Relaxed structures from a DFT study of Zn at the coincidence interface of Ru(0001) with Si-terminated 3C-SiC(111)

They can include metastable forms and reference structures, such as a clean host or a free molecule. Learned potentials proposed many of the starting structures, and made any amorphous part.

A periodic cell (C36Ru83Si36Zn), relaxed in r2SCAN with the first 30 atoms held:
156
Lattice="8.1126 4.6838 0 -8.1126 4.6838 0 0 0 25.0647" pbc="T T T"
Si 0.049 0.054 21.236
Si -2.673 1.611 21.236
Si 2.736 1.611 21.236
Si -5.365 3.158 21.236
Si 0.044 3.159 21.236
Si 5.453 3.158 21.236
Si -2.655 4.737 21.236
Si 2.754 4.737 21.236
Si 0.032 6.295 21.236
C 0.943 1.608 21.711
C -1.761 6.291 21.711
C 3.647 6.291 21.711
C -1.761 3.169 21.886
C 3.648 3.169 21.886
C -4.466 4.73 21.921
C 0.943 4.73 21.921
C 6.351 4.73 21.921
C 0.943 7.853 21.886
Ru -1.768 1.61 23.75
Ru 0.943 1.608 23.803
Ru -5.817 3.943 23.75
Ru -0.408 3.943 23.75
Ru 5 3.943 23.75
Ru -3.108 3.953 23.75
Ru 2.301 3.953 23.75
Ru -4.472 6.295 23.75
Ru -1.761 6.291 23.803
Ru 0.937 6.294 23.75
Ru 3.647 6.291 23.803
Ru -0.404 8.637 23.75
Ru -3.107 2.399 0.769
Ru -0.422 2.397 0.764
Ru 2.301 2.4 0.768
Ru -7.169 4.722 0.768
Ru -4.468 4.735 0.774
Ru -1.761 4.721 0.765
Ru 0.939 4.733 0.77
Ru 3.648 4.723 0.769
Ru 6.349 4.734 0.773
Ru -3.126 7.08 0.769
Ru -0.402 7.083 0.769
Ru 2.283 7.08 0.768
Ru -1.766 1.616 2.891
Ru 0.939 1.617 2.909
Ru -5.821 3.959 2.895
Ru -3.117 3.959 2.893
Ru -0.413 3.957 2.912
Ru 2.29 3.96 2.89
Ru 4.997 3.957 2.896
Ru -4.472 6.3 2.895
Ru -1.764 6.3 2.906
Ru 0.938 6.298 2.893
Ru 3.645 6.301 2.909
Ru -0.413 8.643 2.895
Ru -0.42 2.402 5.033
Ru 2.29 2.402 5.047
Ru -7.177 4.739 5.035
Ru -1.772 4.739 5.034
Ru 3.641 4.74 5.035
Ru -3.124 7.089 5.036
Ru -0.415 7.087 5.048
Ru 2.286 7.091 5.035
Ru -3.119 2.403 5.051
Ru -4.477 4.744 5.057
Ru 0.935 4.745 5.052
Ru 6.342 4.741 5.055
Ru -1.765 1.633 7.175
Ru 0.933 1.628 7.181
Ru -5.836 3.975 7.189
Ru -3.125 3.965 7.18
Ru -0.425 3.968 7.19
Ru 2.291 3.957 7.17
Ru 4.984 3.968 7.188
Ru -4.476 6.322 7.194
Ru -1.771 6.312 7.177
Ru 0.94 6.321 7.174
Ru 3.639 6.313 7.194
Ru -0.416 8.642 7.194
Ru -3.121 2.408 9.308
Ru -0.403 2.405 9.276
Ru 2.246 2.406 9.324
Ru -7.191 4.781 9.307
Ru -4.485 4.761 9.282
Ru -1.777 4.761 9.279
Ru 0.936 4.755 9.252
Ru 3.628 4.764 9.293
Ru 6.341 4.753 9.274
Ru -3.107 7.093 9.309
Ru -0.429 7.072 9.319
Ru 2.295 7.099 9.303
Ru 5.006 3.949 11.346
Ru -1.815 1.589 11.352
Ru -5.807 3.945 11.358
Ru -3.142 4.016 11.352
Zn -0.424 3.981 11.393
Ru 2.328 4.026 11.352
Ru -4.518 6.315 11.351
Ru 0.91 6.318 11.36
Ru -0.412 8.698 11.356
Ru -1.786 6.341 11.511
Ru 3.644 6.335 11.496
Ru 0.918 1.684 11.7
Si -2.603 1.577 13.651
Si 0.059 3.138 13.729
Si -5.385 3.209 13.658
Si 5.427 3.212 13.655
Si -2.693 4.676 13.655
Si 2.727 4.667 13.651
Si -5.279 6.267 13.668
Si 0.109 6.28 13.658
Si 0.012 9.327 13.667
C 0.971 1.555 14.224
C -1.753 6.279 14.201
C 3.654 6.276 14.208
C -1.74 3.151 14.332
C 0.942 4.696 14.349
C 3.655 3.157 14.364
C -4.452 4.71 14.38
C 6.356 4.714 14.374
C 0.955 7.83 14.371
Si 0.957 1.583 16.186
Si -1.752 3.157 16.215
Si 3.655 3.157 16.225
Si -4.455 4.716 16.234
Si 0.946 4.713 16.222
Si 6.356 4.716 16.23
Si -1.756 6.282 16.164
Si 3.654 6.278 16.165
Si 0.95 7.836 16.229
C -0.838 1.597 16.821
C -3.559 3.142 16.821
C 1.844 3.142 16.823
C -6.265 4.723 16.833
C -0.863 4.73 16.818
C 4.546 4.731 16.827
C -3.543 6.282 16.826
C 1.863 6.274 16.82
C -0.86 7.828 16.827
Si -0.846 1.601 18.718
Si -3.561 3.151 18.716
Si 1.844 3.152 18.719
Si -6.268 4.729 18.724
Si -0.862 4.731 18.715
Si 4.547 4.731 18.719
Si -3.549 6.285 18.719
Si 1.858 6.281 18.716
Si -0.861 7.836 18.719
C 0.034 0.025 19.334
C -2.639 1.598 19.333
C 2.768 1.599 19.334
C -5.369 3.177 19.331
C 0.037 3.18 19.332
C 5.446 3.18 19.334
C -2.67 4.708 19.333
C 2.738 4.708 19.334
C 0.064 6.282 19.332

A periodic cell (C36Ru83Si36Zn), relaxed in r2SCAN with the first 30 atoms held:
156
Lattice="8.1126 4.6838 0 -8.1126 4.6838 0 0 0 25.0647" pbc="T T T"
Si 0.049 0.054 21.236
Si -2.673 1.611 21.236
Si 2.736 1.611 21.236
Si -5.365 3.158 21.236
Si 0.044 3.159 21.236
Si 5.453 3.158 21.236
Si -2.655 4.737 21.236
Si 2.754 4.737 21.236
Si 0.032 6.295 21.236
C 0.943 1.608 21.711
C -1.761 6.291 21.711
C 3.647 6.291 21.711
C -1.761 3.169 21.886
C 3.648 3.169 21.886
C -4.466 4.73 21.921
C 0.943 4.73 21.921
C 6.351 4.73 21.921
C 0.943 7.853 21.886
Ru -1.768 1.61 23.75
Ru 0.943 1.608 23.803
Ru -5.817 3.943 23.75
Ru -0.408 3.943 23.75
Ru 5 3.943 23.75
Ru -3.108 3.953 23.75
Ru 2.301 3.953 23.75
Ru -4.472 6.295 23.75
Ru -1.761 6.291 23.803
Ru 0.937 6.294 23.75
Ru 3.647 6.291 23.803
Ru -0.404 8.637 23.75
Ru -3.105 2.396 0.765
Ru -0.418 2.392 0.763
Ru 2.303 2.396 0.762
Ru -7.167 4.721 0.763
Ru -4.465 4.732 0.772
Ru -1.758 4.721 0.765
Ru 0.944 4.731 0.772
Ru 3.65 4.72 0.765
Ru 6.353 4.732 0.772
Ru -3.123 7.076 0.765
Ru -0.4 7.08 0.764
Ru 2.285 7.076 0.765
Ru -1.761 1.608 2.885
Ru 0.944 1.609 2.919
Ru -0.407 3.95 2.889
Ru 5.002 3.95 2.888
Ru -5.816 3.951 2.886
Ru -3.113 3.954 2.887
Ru 2.295 3.953 2.885
Ru -4.467 6.292 2.888
Ru -1.76 6.293 2.903
Ru 0.942 6.291 2.887
Ru 3.648 6.293 2.903
Ru -0.409 8.638 2.887
Ru -3.114 2.392 5.027
Ru -0.415 2.395 5.025
Ru 2.302 2.393 5.025
Ru -7.171 4.724 5.026
Ru -1.765 4.732 5.027
Ru 3.649 4.731 5.027
Ru -3.111 7.077 5.027
Ru -0.408 7.071 5.027
Ru 2.294 7.073 5.027
Ru -4.465 4.732 5.05
Ru 0.942 4.733 5.051
Ru 6.351 4.732 5.05
Ru -1.762 1.61 7.16
Ru 0.944 1.611 7.158
Ru -3.116 3.947 7.182
Ru -5.813 3.952 7.16
Ru -0.416 3.963 7.167
Ru 2.296 3.954 7.16
Ru 5 3.959 7.183
Ru -4.451 6.298 7.166
Ru -1.76 6.294 7.185
Ru 0.951 6.294 7.182
Ru 3.648 6.294 7.181
Ru -0.412 8.623 7.167
Ru -0.395 2.394 9.226
Ru 2.29 2.379 9.226
Ru -7.176 4.744 9.226
Ru -3.121 2.391 9.287
Ru -4.476 4.747 9.294
Ru -1.773 4.74 9.296
Ru 0.939 4.718 9.294
Ru 3.651 4.74 9.288
Ru 6.371 4.739 9.293
Ru -3.099 7.084 9.296
Ru -0.409 7.06 9.295
Ru 2.3 7.07 9.288
Ru -1.814 1.626 11.351
Ru -5.802 3.9 11.351
Ru -0.384 3.892 11.373
Ru 5.031 3.926 11.36
Ru -3.104 3.991 11.36
Ru 2.335 3.99 11.35
Ru -4.529 6.304 11.373
Ru 0.905 6.283 11.36
Ru 3.647 6.294 11.443
Ru -0.369 8.685 11.372
Zn 0.943 1.609 11.474
Ru -1.761 6.294 11.482
Si -2.607 1.6 13.672
Si -5.393 3.215 13.672
Si 0.016 3.208 13.69
Si 5.426 3.217 13.674
Si -8.097 4.683 13.689
Si -2.697 4.68 13.674
Si 2.714 4.679 13.672
Si -5.318 6.287 13.69
Si 0.098 6.282 13.674
C -1.762 6.288 14.213
C 3.647 6.288 14.216
C 0.942 1.604 14.266
C -1.766 3.166 14.374
C 3.649 3.168 14.373
C -4.467 4.725 14.381
C 0.944 4.726 14.381
C 6.35 4.728 14.381
C 0.943 7.845 14.374
Si 0.942 1.605 16.188
Si -1.763 3.165 16.236
Si 3.646 3.168 16.236
Si -4.468 4.725 16.239
Si 0.945 4.727 16.24
Si 6.35 4.73 16.239
Si -1.762 6.289 16.176
Si 3.647 6.289 16.176
Si 0.944 7.849 16.236
C -0.85 1.607 16.842
C -3.571 3.153 16.836
C 1.84 3.156 16.842
C -6.276 4.736 16.842
C -0.868 4.74 16.832
C 4.54 4.74 16.836
C -3.551 6.29 16.832
C 1.859 6.29 16.836
C -0.867 7.838 16.833
Si -0.852 1.607 18.725
Si -3.569 3.158 18.724
Si 1.841 3.16 18.725
Si -6.273 4.735 18.725
Si -0.866 4.737 18.722
Si 4.542 4.738 18.724
Si -3.554 6.29 18.722
Si 1.855 6.29 18.724
Si -0.865 7.843 18.722
C 0.029 0.03 19.34
C -2.645 1.604 19.341
C 2.765 1.604 19.34
C -5.374 3.184 19.341
C 0.034 3.186 19.34
C 5.442 3.185 19.338
C -2.674 4.714 19.338
C 2.735 4.715 19.342
C 0.061 6.288 19.338

A periodic cell (C36Ru83Si36Zn), relaxed in r2SCAN with the first 30 atoms held:
156
Lattice="8.1126 4.6838 0 -8.1126 4.6838 0 0 0 25.0647" pbc="T T T"
Si 0.049 0.054 21.236
Si -2.673 1.611 21.236
Si 2.736 1.611 21.236
Si -5.365 3.158 21.236
Si 0.044 3.159 21.236
Si 5.453 3.158 21.236
Si -2.655 4.737 21.236
Si 2.754 4.737 21.236
Si 0.032 6.295 21.236
C 0.943 1.608 21.711
C -1.761 6.291 21.711
C 3.647 6.291 21.711
C -1.761 3.169 21.886
C 3.648 3.169 21.886
C -4.466 4.73 21.921
C 0.943 4.73 21.921
C 6.351 4.73 21.921
C 0.943 7.853 21.886
Ru -1.768 1.61 23.75
Ru 0.943 1.608 23.803
Ru -5.817 3.943 23.75
Ru -0.408 3.943 23.75
Ru 5 3.943 23.75
Ru -3.108 3.953 23.75
Ru 2.301 3.953 23.75
Ru -4.472 6.295 23.75
Ru -1.761 6.291 23.803
Ru 0.937 6.294 23.75
Ru 3.647 6.291 23.803
Ru -0.404 8.637 23.75
Ru -3.103 2.398 0.765
Ru -0.419 2.395 0.773
Ru 2.305 2.398 0.764
Ru -7.166 4.721 0.766
Ru -4.462 4.732 0.774
Ru -1.758 4.721 0.767
Ru 0.945 4.732 0.77
Ru 3.65 4.721 0.77
Ru 6.354 4.733 0.77
Ru -3.122 7.078 0.77
Ru -0.399 7.084 0.768
Ru 2.286 7.078 0.77
Ru -1.762 1.611 2.899
Ru 0.946 1.611 2.911
Ru -5.814 3.954 2.895
Ru -3.111 3.955 2.903
Ru -0.407 3.955 2.898
Ru 2.295 3.955 2.902
Ru 5.001 3.953 2.894
Ru -4.464 6.296 2.893
Ru -1.76 6.297 2.909
Ru 0.944 6.296 2.893
Ru 3.648 6.297 2.908
Ru -0.408 8.642 2.904
Ru -3.114 2.396 5.036
Ru 2.309 2.397 5.033
Ru -7.165 4.726 5.035
Ru -1.765 4.74 5.035
Ru 0.949 4.743 5.045
Ru 3.647 4.733 5.04
Ru 6.351 4.733 5.047
Ru -3.113 7.082 5.036
Ru -0.403 7.083 5.04
Ru 2.296 7.082 5.037
Ru -0.407 2.398 5.054
Ru -4.462 4.737 5.063
Ru -1.752 1.621 7.146
Ru 0.947 1.619 7.137
Ru -0.411 3.962 7.145
Ru -3.107 3.947 7.188
Ru 2.297 3.949 7.189
Ru -5.821 3.96 7.187
Ru 4.999 3.966 7.188
Ru -4.452 6.308 7.183
Ru -1.756 6.308 7.183
Ru 0.953 6.306 7.187
Ru 3.65 6.3 7.189
Ru -0.405 8.641 7.196
Ru -3.118 2.393 9.319
Zn -0.363 2.381 9.29
Ru 2.301 2.384 9.309
Ru -4.462 4.742 9.286
Ru 0.953 4.734 9.299
Ru 3.65 4.748 9.304
Ru 6.358 4.737 9.317
Ru -7.172 4.75 9.319
Ru -1.78 4.757 9.304
Ru -3.094 7.086 9.304
Ru -0.407 7.063 9.308
Ru 2.313 7.083 9.304
Ru -1.73 1.651 11.403
Ru -5.789 3.926 11.359
Ru -0.394 3.893 11.356
Ru 5.034 3.926 11.364
Ru -3.107 4.001 11.354
Ru 2.326 3.99 11.355
Ru -4.473 6.298 11.355
Ru 0.928 6.282 11.363
Ru -0.386 8.655 11.36
Ru -1.746 6.278 11.492
Ru 3.66 6.291 11.485
Ru 0.999 1.572 11.643
Si -2.624 1.585 13.664
Si -5.398 3.208 13.663
Si 0.011 3.22 13.67
Si 5.418 3.208 13.665
Si -2.701 4.675 13.659
Si 2.703 4.673 13.662
Si -5.317 6.283 13.666
Si 0.095 6.278 13.664
Si 0.001 9.354 13.669
C 0.932 1.604 14.211
C -1.766 6.282 14.21
C 3.638 6.281 14.209
C -1.771 3.156 14.353
C 3.641 3.161 14.363
C -4.475 4.723 14.367
C 0.937 4.724 14.378
C 6.341 4.722 14.372
C 0.938 7.845 14.364
Si 0.938 1.603 16.171
Si -1.766 3.161 16.223
Si 3.643 3.162 16.227
Si -4.471 4.725 16.228
Si 0.938 4.724 16.233
Si 6.346 4.724 16.232
Si -1.765 6.285 16.168
Si 3.642 6.285 16.17
Si 0.939 7.846 16.227
C -0.85 1.603 16.825
C -3.575 3.151 16.824
C 1.834 3.15 16.827
C -6.281 4.737 16.826
C -0.873 4.734 16.825
C 4.536 4.736 16.827
C -3.554 6.286 16.826
C 1.854 6.287 16.828
C -0.87 7.835 16.826
Si -0.852 1.606 18.719
Si -3.571 3.157 18.718
Si 1.838 3.156 18.719
Si -6.276 4.736 18.719
Si -0.869 4.735 18.718
Si 4.54 4.735 18.719
Si -3.556 6.289 18.718
Si 1.852 6.289 18.719
Si -0.867 7.841 18.718
C 0.028 0.029 19.334
C -2.646 1.603 19.334
C 2.763 1.603 19.334
C -5.376 3.184 19.334
C 0.032 3.184 19.334
C 5.441 3.184 19.334
C -2.676 4.712 19.334
C 2.732 4.712 19.335
C 0.058 6.286 19.334

A periodic cell (C36Ru83Si36Zn), relaxed in r2SCAN with the first 30 atoms held:
156
Lattice="8.1126 4.6838 0 -8.1126 4.6838 0 0 0 25.0647" pbc="T T T"
Si 0.049 0.054 21.236
Si -2.673 1.611 21.236
Si 2.736 1.611 21.236
Si -5.365 3.158 21.236
Si 0.044 3.159 21.236
Si 5.453 3.158 21.236
Si -2.655 4.737 21.236
Si 2.754 4.737 21.236
Si 0.032 6.295 21.236
C 0.943 1.608 21.711
C -1.761 6.291 21.711
C 3.647 6.291 21.711
C -1.761 3.169 21.886
C 3.648 3.169 21.886
C -4.466 4.73 21.921
C 0.943 4.73 21.921
C 6.351 4.73 21.921
C 0.943 7.853 21.886
Ru -1.768 1.61 23.75
Ru 0.943 1.608 23.803
Ru -5.817 3.943 23.75
Ru -0.408 3.943 23.75
Ru 5 3.943 23.75
Ru -3.108 3.953 23.75
Ru 2.301 3.953 23.75
Ru -4.472 6.295 23.75
Ru -1.761 6.291 23.803
Ru 0.937 6.294 23.75
Ru 3.647 6.291 23.803
Ru -0.404 8.637 23.75
Ru -3.105 2.396 0.764
Ru -0.418 2.392 0.77
Ru 2.304 2.395 0.764
Ru -7.166 4.721 0.765
Ru -4.465 4.731 0.78
Ru -1.759 4.72 0.765
Ru 0.944 4.731 0.775
Ru 3.65 4.72 0.77
Ru 6.352 4.731 0.775
Ru -3.122 7.075 0.765
Ru -0.4 7.079 0.769
Ru 2.287 7.076 0.765
Ru -1.761 1.607 2.893
Ru 0.946 1.606 2.918
Ru -5.818 3.948 2.898
Ru -0.407 3.95 2.896
Ru 5.001 3.949 2.893
Ru -3.11 3.95 2.897
Ru 2.295 3.951 2.894
Ru -4.465 6.293 2.898
Ru -1.762 6.29 2.918
Ru 0.944 6.29 2.895
Ru 3.648 6.293 2.918
Ru -0.409 8.635 2.892
Ru -3.107 2.381 5.031
Ru -0.409 2.39 5.045
Ru 2.294 2.396 5.033
Ru -7.178 4.728 5.032
Ru -1.753 4.727 5.034
Ru 3.646 4.728 5.045
Ru -3.11 7.081 5.032
Ru -0.406 7.072 5.044
Ru 2.29 7.067 5.033
Ru -4.465 4.73 5.064
Ru 0.943 4.73 5.056
Ru 6.352 4.73 5.051
Ru -3.107 3.939 7.133
Ru -5.827 3.952 7.134
Ru -4.456 6.301 7.133
Ru -1.749 1.61 7.181
Ru 0.947 1.608 7.194
Ru 2.297 3.942 7.19
Ru -0.413 3.953 7.191
Ru 4.995 3.959 7.182
Ru -1.761 6.288 7.194
Ru 0.951 6.296 7.19
Ru 3.646 6.294 7.194
Ru -0.411 8.623 7.181
Zn -4.462 4.732 9.204
Ru -3.113 2.364 9.312
Ru -0.402 2.393 9.313
Ru 2.289 2.373 9.321
Ru -7.19 4.743 9.312
Ru -1.769 4.744 9.323
Ru 0.946 4.732 9.293
Ru 3.641 4.733 9.313
Ru 6.354 4.731 9.291
Ru -3.09 7.085 9.313
Ru -0.408 7.065 9.313
Ru 2.313 7.073 9.323
Ru -1.804 1.593 11.363
Ru -0.379 3.937 11.366
Ru 5.038 3.922 11.362
Ru -5.726 3.952 11.364
Ru -3.157 4.024 11.364
Ru 2.295 3.979 11.366
Ru -4.51 6.218 11.364
Ru 0.918 6.276 11.367
Ru -0.401 8.679 11.363
Ru 0.932 1.621 11.503
Ru -1.742 6.297 11.505
Ru 3.645 6.274 11.503
Si -2.606 1.601 13.67
Si 2.806 1.62 13.662
Si -5.41 3.214 13.662
Si 0.021 3.219 13.668
Si 5.425 3.22 13.669
Si -8.105 4.682 13.669
Si -2.682 4.669 13.662
Si 2.71 4.686 13.668
Si 0.096 6.281 13.668
C 0.947 1.607 14.207
C -1.764 6.286 14.206
C 3.644 6.294 14.207
C -1.756 3.164 14.365
C 3.647 3.174 14.365
C -4.466 4.729 14.36
C 0.942 4.729 14.38
C 6.351 4.729 14.379
C 0.937 7.849 14.365
Si 0.944 1.606 16.17
Si -1.759 3.167 16.227
Si 3.646 3.171 16.227
Si -4.466 4.729 16.224
Si 0.942 4.729 16.235
Si 6.351 4.729 16.235
Si -1.763 6.29 16.17
Si 3.647 6.292 16.17
Si 0.94 7.85 16.227
C -0.844 1.607 16.829
C -3.57 3.156 16.825
C 1.838 3.155 16.829
C -6.276 4.74 16.825
C -0.869 4.741 16.829
C 4.54 4.743 16.829
C -3.552 6.292 16.825
C 1.858 6.292 16.829
C -0.867 7.838 16.829
Si -0.849 1.608 18.72
Si -3.569 3.16 18.718
Si 1.84 3.159 18.72
Si -6.274 4.738 18.718
Si -0.866 4.739 18.72
Si 4.542 4.739 18.72
Si -3.554 6.291 18.718
Si 1.855 6.292 18.72
Si -0.865 7.843 18.72
C 0.03 0.03 19.335
C -2.644 1.605 19.335
C 2.765 1.604 19.335
C -5.374 3.186 19.335
C 0.034 3.186 19.336
C 5.442 3.186 19.335
C -2.675 4.715 19.335
C 2.734 4.714 19.336
C 0.061 6.289 19.336

A slab (C36Ru84Si36Zn, net moment 4.8 μB), relaxed in r2SCAN with the first 30 atoms held:
157
Lattice="8.1126 4.6838 0 -8.1126 4.6838 0 0 0 35.72" pbc="T T F"
Si 0.049 0.054 14.022
Si -2.673 1.611 14.022
Si 2.736 1.611 14.022
Si -5.365 3.158 14.022
Si 0.044 3.159 14.022
Si 5.453 3.158 14.022
Si -2.655 4.737 14.022
Si 2.754 4.737 14.022
Si 0.032 6.295 14.022
C 0.943 1.608 14.496
C -1.761 6.291 14.496
C 3.647 6.291 14.496
C -1.761 3.169 14.671
C 3.648 3.169 14.671
C -4.466 4.73 14.707
C 0.943 4.73 14.707
C 6.351 4.73 14.707
C 0.943 7.853 14.671
Ru -1.768 1.61 16.535
Ru -5.817 3.943 16.535
Ru -0.408 3.943 16.535
Ru 5 3.943 16.535
Ru -3.108 3.953 16.535
Ru 2.301 3.953 16.535
Ru -4.472 6.295 16.535
Ru 0.937 6.294 16.535
Ru -0.404 8.637 16.535
Ru 0.943 1.608 16.589
Ru -1.761 6.291 16.589
Ru 3.647 6.291 16.589
Zn 3.633 3.194 4.702
Si 2.801 1.66 6.402
Si 5.376 3.149 6.403
Si 2.776 4.677 6.413
Si -2.676 1.62 6.484
Si -5.337 3.173 6.496
Si 0.037 3.189 6.486
Si -2.667 4.736 6.493
Si 0.025 6.266 6.497
Si 0.036 0.056 6.811
C 0.954 1.61 7.04
C 6.344 4.722 7.046
C -1.762 3.17 7.082
C -4.467 4.741 7.079
C 0.954 4.73 7.08
C -1.77 6.298 7.073
C 3.642 6.282 7.074
C 0.942 7.854 7.052
C 3.647 3.169 7.227
Si 0.952 1.617 8.999
Si -1.764 3.173 8.992
Si 3.649 3.165 9.031
Si -4.459 4.738 8.983
Si 0.944 4.726 8.981
Si 6.339 4.727 9.006
Si -1.771 6.29 8.976
Si 3.65 6.289 8.973
Si 0.946 7.848 9.015
C -0.856 1.609 9.599
C -3.567 3.165 9.598
C 1.835 3.168 9.621
C -6.268 4.735 9.6
C -0.862 4.735 9.599
C 4.548 4.742 9.621
C -3.556 6.285 9.626
C 1.85 6.29 9.595
C -0.864 7.847 9.6
Si -0.857 1.61 11.505
Si -3.564 3.166 11.5
Si 1.835 3.165 11.511
Si -6.268 4.735 11.506
Si -0.863 4.733 11.5
Si 4.551 4.739 11.511
Si -3.557 6.285 11.51
Si 1.848 6.292 11.502
Si -0.863 7.848 11.506
C 0.032 0.034 12.111
C -2.645 1.609 12.119
C 2.761 1.606 12.117
C -5.372 3.183 12.111
C 0.032 3.185 12.119
C 5.444 3.184 12.117
C -2.671 4.714 12.119
C 2.736 4.719 12.112
C 0.058 6.289 12.111
Ru -3.104 2.396 18.617
Ru -0.419 2.393 18.617
Ru 2.305 2.396 18.617
Ru -7.167 4.719 18.618
Ru -4.465 4.731 18.62
Ru -1.758 4.719 18.618
Ru 0.944 4.731 18.62
Ru 3.65 4.719 18.618
Ru 6.352 4.731 18.62
Ru -3.124 7.077 18.618
Ru -0.399 7.08 18.617
Ru 2.285 7.077 18.618
Ru -1.76 1.608 20.745
Ru -5.818 3.95 20.746
Ru -3.113 3.95 20.745
Ru -0.41 3.95 20.746
Ru 2.296 3.95 20.745
Ru 4.999 3.95 20.746
Ru -4.464 6.292 20.745
Ru 0.944 6.292 20.745
Ru -0.409 8.633 20.745
Ru 0.943 1.608 20.759
Ru -1.761 6.292 20.759
Ru 3.647 6.292 20.759
Ru -3.11 2.39 22.89
Ru -0.412 2.39 22.89
Ru 2.298 2.39 22.89
Ru -7.17 4.727 22.89
Ru -4.465 4.73 22.895
Ru -1.762 4.727 22.89
Ru 0.943 4.73 22.895
Ru 3.647 4.727 22.89
Ru 6.351 4.73 22.895
Ru -3.116 7.074 22.89
Ru -0.406 7.074 22.89
Ru 2.292 7.074 22.89
Ru -1.76 1.609 25.027
Ru 0.944 1.608 25.026
Ru -5.817 3.95 25.027
Ru -3.112 3.95 25.027
Ru -0.409 3.95 25.027
Ru 2.297 3.95 25.027
Ru 5 3.95 25.027
Ru -4.465 6.293 25.027
Ru -1.761 6.292 25.026
Ru 0.944 6.293 25.027
Ru 3.648 6.292 25.026
Ru -0.407 8.634 25.027
Ru -3.111 2.39 27.163
Ru -0.406 2.39 27.163
Ru 2.298 2.39 27.163
Ru -7.167 4.732 27.163
Ru -4.462 4.732 27.165
Ru -1.758 4.732 27.163
Ru 0.946 4.732 27.165
Ru 3.65 4.732 27.163
Ru 6.355 4.732 27.165
Ru -3.11 7.074 27.163
Ru -0.406 7.074 27.163
Ru 2.298 7.074 27.163
Ru -1.758 1.61 29.208
Ru 0.946 1.61 29.211
Ru -5.815 3.952 29.208
Ru -3.109 3.951 29.208
Ru -0.407 3.952 29.208
Ru 2.299 3.951 29.208
Ru 5.002 3.952 29.208
Ru -4.462 6.294 29.208
Ru -1.758 6.293 29.211
Ru 0.947 6.294 29.208
Ru 3.65 6.293 29.211
Ru -0.405 8.634 29.208
